Relaxed surfaces of Mg2SnTe4 (I-4)

Miller indices refer to the conventional cell with roughly a = 6.3 Å, c = 12.4 Å. A slab's termination, or an adsorbate's site, needn't be the most stable one. Unless it was free, the lattice is the bulk crystal's, which may come from another functional.

A (001) slab (12 Mg, 6 Sn and 24 Te atoms), relaxed in r2SCAN+rVV10 with the first 24 atoms held:
42
Lattice="8.8299 0 0 0 8.8299 0 0 0 32.9799" pbc="T T F"
Te 2.238 0.206 11.972
Te 2.177 4.209 11.972
Te 6.653 4.621 11.972
Te 6.592 8.624 11.972
Mg 6.622 2.207 13.38
Mg 2.207 6.622 13.38
Te 0.206 2.177 14.788
Te 4.209 2.238 14.788
Te 4.621 6.592 14.788
Te 8.624 6.653 14.788
Sn 0 0 16.49
Mg 4.415 0 16.49
Mg 0 4.415 16.49
Sn 4.415 4.415 16.49
Te 6.653 0.206 18.192
Te 6.592 4.209 18.192
Te 2.238 4.621 18.192
Te 2.177 8.624 18.192
Mg 2.207 2.207 19.6
Mg 6.622 6.622 19.6
Te 4.621 2.177 21.008
Te 8.624 2.238 21.008
Te 0.206 6.592 21.008
Te 4.209 6.653 21.008
Te 4.462 2.158 8.432
Te 8.783 2.257 8.432
Te 0.129 6.601 8.61
Te 4.286 6.644 8.61
Mg 6.622 6.622 9.947
Sn 4.313 0.136 10.173
Mg 0.108 0.164 10.192
Sn 0.102 4.279 10.173
Mg 4.307 4.251 10.192
Sn 0.138 4.516 22.807
Mg 4.253 4.524 22.788
Mg 0.162 8.721 22.788
Sn 4.277 8.729 22.807
Mg 6.622 2.207 23.033
Te 6.646 4.544 24.37
Te 6.599 8.701 24.37
Te 2.256 0.046 24.549
Te 2.159 4.368 24.549

A (114) slab (8 Mg, 4 Sn and 16 Te atoms), relaxed in r2SCAN+rVV10 with the first 14 atoms held:
28
Lattice="8.8299 0 0 4.415 10.8007 0 0 0 23.5948" pbc="T T F"
Te 11.068 6.352 9.703
Mg 2.207 3.568 9.941
Te 6.592 6.016 9.939
Sn 4.415 7.164 11.212
Mg 8.83 7.164 11.212
Te 4.621 9.924 11.35
Te 8.624 9.974 11.315
Te 6.653 2.743 12.245
Te 2.177 2.407 12.482
Mg 11.037 10.76 12.483
Mg 4.415 3.555 13.755
Sn 8.83 3.555 13.755
Te 9.035 6.314 13.892
Te 4.209 6.364 13.857
Te 11.13 9.905 7.337
Te 6.725 10.24 7.256
Mg 8.761 0.596 8.444
Sn 4.646 0.259 8.59
Te 8.721 3.27 8.619
Te 4.794 2.882 9.215
Mg 6.603 8.816 9.523
Mg 6.63 7.509 14.424
Te 11.055 9.551 15.027
Te 6.92 10.136 15.177
Mg 8.814 0.218 15.65
Te 5.301 2.793 16.419
Te 8.153 2.822 16.515
Sn 9.211 10.68 16.912

A (211) slab (8 Mg, 4 Sn and 16 Te atoms), relaxed in r2SCAN+rVV10 with the first 10 atoms held:
28
Lattice="7.6276 0 0 -0.0388 11.6682 0 0 0 24.9447" pbc="T T F"
Te 4.023 6.575 10.903
Mg 5.072 1.662 11.247
Te 2.389 2.362 11.755
Mg 3.775 9.162 11.928
Te 1.23 10.241 12.336
Sn 2.517 4.995 12.609
Te 7.496 5.804 12.718
Te 6.579 1.572 13.628
Mg 7.589 8.327 13.971
Te 4.906 9.027 14.479
Te 2.327 4.037 7.332
Sn 4.361 2.019 7.618
Te 1.484 11.66 8.125
Te 7.334 7.509 8.748
Mg 2.093 6.251 8.918
Mg 0.953 2.454 9.189
Te 6.025 3.499 9.451
Sn 0.076 9.994 9.809
Te 5.013 10.809 9.986
Mg 6.201 4.135 14.637
Te 3.687 5.284 15.156
Sn 5.097 11.643 15.245
Te 2.508 0.681 15.502
Mg 2.055 3.288 16.054
Te 0.819 7.927 16.574
Mg 0.964 10.502 16.83
Te 7.195 3.383 17.312
Te 6.544 0.646 17.68
